Relaxed crystal structures

Cu4ZnFeGe2S8 (Amm2), relaxed in r2SCAN:
{"group": "Amm2", "cell": {"a": 7.487, "b": 7.488, "c": 10.534}, "sites": [["Cu", "8f", 0.2513, 0.2493, 0], ["Zn", "2a", 0, 0, 0.2498], ["Fe", "2b", 0.5, 0, 0.7505], ["Ge", "2a", 0, 0, 0.7514], ["Ge", "2b", 0.5, 0, 0.2487], ["S", "4c", 0.2459, 0, 0.8762], ["S", "4c", 0.2581, 0, 0.3768], ["S", "4d", 0, 0.2421, 0.6224], ["S", "4e", 0.5, 0.2458, 0.1249]]}

ZnMnGe2N4 (P21), relaxed in r2SCAN:
{"group": "P2_1", "cell": {"a": 6.522, "b": 5.211, "c": 5.473, "beta": 89.79}, "sites": [["Mn", "2a", 0.6174, 0.995, 0.0772], ["Zn", "2a", 0.8747, 0.9945, 0.5828], ["Ge", "2a", 0.121, 0.9966, 0.0751], ["Ge", "2a", 0.3712, 0.9952, 0.5715], ["N", "2a", 0.108, 0.3534, 0.0684], ["N", "2a", 0.3912, 0.3523, 0.5592], ["N", "2a", 0.6502, 0.392, 0.1039], ["N", "2a", 0.8611, 0.3873, 0.6007]]}

MnZnGe2As4 (P2221), relaxed in r2SCAN:
{"group": "P222_1", "cell": {"a": 5.77, "b": 11.192, "c": 5.703}, "sites": [["Mn", "2c", 0, 0.8781, 0.25], ["Zn", "2d", 0.5, 0.624, 0.25], ["Ge", "2c", 0, 0.3764, 0.25], ["Ge", "2d", 0.5, 0.1281, 0.25], ["As", "2a", 0.2645, 0, 0], ["As", "2b", 0.2478, 0.5, 0], ["As", "4e", 0.2503, 0.748, 0.5038]]}

Li4Mn2ZnGeAs2 (Imm2), relaxed in r2SCAN:
{"group": "Imm2", "cell": {"a": 4.278, "b": 4.193, "c": 18.714}, "sites": [["Ge", "2a", 0, 0, 0], ["As", "2a", 0, 0, 0.6696], ["As", "2a", 0, 0, 0.3243], ["Li", "2a", 0, 0, 0.4963], ["Zn", "2b", 0, 0.5, 0.0738], ["Li", "2b", 0, 0.5, 0.5876], ["Mn", "2b", 0, 0.5, 0.2458], ["Mn", "2b", 0, 0.5, 0.7479], ["Li", "2b", 0, 0.5, 0.4075], ["Li", "2b", 0, 0.5, 0.9063]]}

Rb4ZnFe2GeS8 (P2), relaxed in r2SCAN:
{"group": "P2", "cell": {"a": 7.302, "b": 11.733, "c": 5.668, "beta": 112.96}, "sites": [["Fe", "1a", 0, 0.997, 0], ["Fe", "1b", 0, 0.0031, 0.5], ["Zn", "1c", 0.5, 0.4902, 0], ["Ge", "1d", 0.5, 0.5008, 0.5], ["Rb", "1a", 0, 0.3554, 0], ["Rb", "1b", 0, 0.6409, 0.5], ["Rb", "1c", 0.5, 0.8561, 0], ["Rb", "1d", 0.5, 0.1391, 0.5], ["S", "2e", 0.1867, 0.1038, 0.849], ["S", "2e", 0.1852, 0.8957, 0.3484], ["S", "2e", 0.6873, 0.6035, 0.8353], ["S", "2e", 0.6911, 0.3913, 0.3704]]}

K4ZnFe2GeS8 (P2), relaxed in r2SCAN:
{"group": "P2", "cell": {"a": 7.271, "b": 11.17, "c": 5.64, "beta": 115.04}, "sites": [["Fe", "1a", 0, 0.996, 0], ["Fe", "1b", 0, 0.005, 0.5], ["Zn", "1c", 0.5, 0.4856, 0], ["Ge", "1d", 0.5, 0.5012, 0.5], ["K", "1a", 0, 0.3576, 0], ["K", "1b", 0, 0.6365, 0.5], ["K", "1c", 0.5, 0.8587, 0], ["K", "1d", 0.5, 0.1359, 0.5], ["S", "2e", 0.1921, 0.1088, 0.8619], ["S", "2e", 0.1901, 0.8913, 0.3612], ["S", "2e", 0.6925, 0.6069, 0.8493], ["S", "2e", 0.6974, 0.3854, 0.3853]]}

K4ZnFe2GeO8 (P1), relaxed in r2SCAN:
{"group": "P1", "cell": {"a": 11.357, "b": 5.672, "c": 5.518, "alpha": 59.31, "beta": 59.59, "gamma": 90.37}, "sites": [["Fe", "1a", 0, 0, 0], ["Fe", "1a", 0.8713, 0.2442, 0.5087], ["Zn", "1a", 0.4942, -0.0063, 0.0201], ["Ge", "1a", 0.3706, 0.2484, 0.5174], ["K", "1a", 0.7596, 0.5082, -0.0215], ["K", "1a", 0.2342, 0.4869, 0.0364], ["K", "1a", 0.6144, 0.7385, 0.5244], ["K", "1a", 0.1299, 0.7585, 0.493], ["O", "1a", -0.0054, 0.113, 0.2625], ["O", "1a", 0.8772, 0.6248, 0.244], ["O", "1a", 0.1944, 0.9949, 0.7514], ["O", "1a", 0.9498, 0.2623, 0.7278], ["O", "1a", 0.4984, 0.1505, 0.2672], ["O", "1a", 0.361, 0.5943, 0.2841], ["O", "1a", 0.6854, 0.9821, 0.7833], ["O", "1a", 0.4076, 0.2347, 0.7971]]}

Rb4ZnFe2GeS8 (P2), relaxed in r2SCAN:
{"group": "P2", "cell": {"a": 7.381, "b": 11.534, "c": 5.637, "beta": 112.5}, "sites": [["Fe", "1a", 0, 0.997, 0], ["Fe", "1b", 0, 0.0142, 0.5], ["Zn", "1c", 0.5, 0.4971, 0], ["Ge", "1d", 0.5, 0.5073, 0.5], ["Rb", "1a", 0, 0.3565, 0], ["Rb", "1b", 0, 0.6487, 0.5], ["Rb", "1c", 0.5, 0.8621, 0], ["Rb", "1d", 0.5, 0.1428, 0.5], ["S", "2e", 0.1946, 0.1001, 0.8537], ["S", "2e", 0.1865, 0.9072, 0.3626], ["S", "2e", 0.6875, 0.6113, 0.8344], ["S", "2e", 0.6899, 0.3965, 0.3691]]}
